Relaxed crystal structures

Sc2W3O12 (P213), relaxed in r2SCAN:
{"group": "P2_13", "cell": {"a": 10.98}, "sites": [["Sc", "4a", 0.3364, 0.3364, 0.3364], ["Sc", "4a", 0.6145, 0.6145, 0.6145], ["W", "12b", 0.2012, 0.3773, 0.0226], ["O", "12b", 0.2883, 0.2625, 0.9499], ["O", "12b", 0.0448, 0.3361, 0.0178], ["O", "12b", 0.2212, 0.5173, 0.9445], ["O", "12b", 0.2478, 0.391, 0.1765]]}

Sc2W3O12 (Ia-3d), relaxed in r2SCAN:
{"group": "Ia-3d", "cell": {"a": 13.183}, "sites": [["Sc", "16a", 0, 0, 0], ["W", "24d", 0.375, 0, 0.25], ["O", "96h", 0.9543, 0.0388, 0.1482]]}

ScAlW3O12 (P213), relaxed in r2SCAN:
{"group": "P2_13", "cell": {"a": 10.651}, "sites": [["Sc", "4a", 0.3333, 0.3333, 0.3333], ["Al", "4a", 0.6122, 0.6122, 0.6122], ["W", "12b", 0.1932, 0.3644, 0.0115], ["O", "12b", 0.278, 0.2376, 0.9456], ["O", "12b", 0.0283, 0.3339, 0.0127], ["O", "12b", 0.222, 0.5019, 0.9225], ["O", "12b", 0.2465, 0.3882, 0.1666]]}

MgHfW3O12 (P213), relaxed in r2SCAN:
{"group": "P2_13", "cell": {"a": 10.938}, "sites": [["Mg", "4a", 0.3383, 0.3383, 0.3383], ["Hf", "4a", 0.6156, 0.6156, 0.6156], ["W", "12b", 0.2038, 0.3802, 0.0261], ["O", "12b", 0.2947, 0.2663, 0.948], ["O", "12b", 0.0449, 0.3355, 0.0236], ["O", "12b", 0.2195, 0.5206, 0.9519], ["O", "12b", 0.2503, 0.3926, 0.1782]]}

CsTaW3O12 (P213), relaxed in PBEsol:
{"group": "P2_13", "cell": {"a": 10.336}, "sites": [["Cs", "4a", 0.5017, 0.5017, 0.5017], ["Ta", "4a", 0.1153, 0.1153, 0.1153], ["W", "12b", 0.1205, 0.8792, 0.8584], ["O", "12b", 0.1825, 0.9945, 0.9922], ["O", "12b", 0.8129, -0.0059, 0.9966], ["O", "12b", 0.0657, 0.2448, 0.255], ["O", "12b", 0.4308, 0.253, 0.2477]]}

ScGaW3O12 (P213), relaxed in PBEsol:
{"group": "P2_13", "cell": {"a": 10.72}, "sites": [["Ga", "4a", 0.3374, 0.3374, 0.3374], ["Sc", "4a", 0.6155, 0.6155, 0.6155], ["W", "12b", 0.2039, 0.3849, 0.0284], ["O", "12b", 0.2971, 0.2721, 0.9514], ["O", "12b", 0.0462, 0.3352, 0.0163], ["O", "12b", 0.2213, 0.5298, 0.9497], ["O", "12b", 0.246, 0.3942, 0.1887]]}

GaAlW3O12 (P213), relaxed in r2SCAN:
{"group": "P2_13", "cell": {"a": 10.447}, "sites": [["Ga", "4a", 0.3351, 0.3351, 0.3351], ["Al", "4a", 0.6123, 0.6123, 0.6123], ["W", "12b", 0.1988, 0.373, 0.0186], ["O", "12b", 0.2881, 0.2485, 0.947], ["O", "12b", 0.0328, 0.334, 0.0139], ["O", "12b", 0.2241, 0.5167, 0.9321], ["O", "12b", 0.247, 0.3913, 0.1799]]}

In2W3O12 (P213), relaxed in PBEsol:
{"group": "P2_13", "cell": {"a": 11.071}, "sites": [["In", "4a", 0.3358, 0.3358, 0.3358], ["In", "4a", 0.6127, 0.6127, 0.6127], ["W", "12b", 0.2018, 0.3775, 0.0214], ["O", "12b", 0.2886, 0.2633, 0.9507], ["O", "12b", 0.0465, 0.3358, 0.0137], ["O", "12b", 0.2238, 0.5162, 0.9438], ["O", "12b", 0.2453, 0.3922, 0.1749]]}

ScAlW3O12 (P213), relaxed in PBEsol:
{"group": "P2_13", "cell": {"a": 10.615}, "sites": [["Al", "4a", 0.3381, 0.3381, 0.3381], ["Sc", "4a", 0.6163, 0.6163, 0.6163], ["W", "12b", 0.2053, 0.3876, 0.0308], ["O", "12b", 0.3011, 0.2769, 0.951], ["O", "12b", 0.0474, 0.334, 0.0172], ["O", "12b", 0.2186, 0.5342, 0.9509], ["O", "12b", 0.2479, 0.3941, 0.1931]]}

InGaW3O12 (P213), relaxed in PBEsol:
{"group": "P2_13", "cell": {"a": 10.755}, "sites": [["Ga", "4a", 0.3375, 0.3375, 0.3375], ["In", "4a", 0.6148, 0.6148, 0.6148], ["W", "12b", 0.2059, 0.3872, 0.029], ["O", "12b", 0.3018, 0.2789, 0.9508], ["O", "12b", 0.0499, 0.3344, 0.0138], ["O", "12b", 0.2209, 0.5335, 0.9535], ["O", "12b", 0.2452, 0.3944, 0.1896]]}
